Relaxed crystal structures

La3AuN (Pnma), relaxed in r2SCAN+rVV10:
{"group": "Pnma", "cell": {"a": 7.243, "b": 10.065, "c": 6.95}, "sites": [["La", "4c", 0.0242, 0.25, 0.097], ["La", "8d", 0.2104, 0.0478, 0.7041], ["Au", "4c", 0.4411, 0.25, 0.971], ["N", "4a", 0, 0, 0]]}

Hf3AuN (Pm-3m), relaxed in r2SCAN+rVV10:
{"group": "Pm-3m", "cell": {"a": 4.371}, "sites": [["Hf", "3c", 0, 0.5, 0.5], ["Au", "1a", 0, 0, 0], ["N", "1b", 0.5, 0.5, 0.5]]}

Sr3AsN (Pm-3m), relaxed in r2SCAN+rVV10:
{"group": "Pm-3m", "cell": {"a": 5.065}, "sites": [["Sr", "3c", 0, 0.5, 0.5], ["As", "1a", 0, 0, 0], ["N", "1b", 0.5, 0.5, 0.5]]}

Ba3BiN (P63/mmc), relaxed in r2SCAN+rVV10:
{"group": "P6_3/mmc", "cell": {"a": 7.616, "c": 6.668}, "sites": [["Ba", "6h", 0.8413, 0.6826, 0.25], ["Bi", "2c", "1/3", "2/3", 0.25], ["N", "2a", 0, 0, 0]]}

Ba3InN (C2/m), relaxed in r2SCAN+rVV10:
{"group": "C2/m", "cell": {"a": 13.318, "b": 7.868, "c": 6.749, "beta": 95.14}, "sites": [["Ba", "4i", 0.1553, 0, 0.2802], ["Ba", "8j", 0.0797, 0.2311, 0.765], ["In", "4i", 0.339, 0, 0.7483], ["N", "2a", 0, 0, 0], ["N", "2c", 0, 0, 0.5]]}
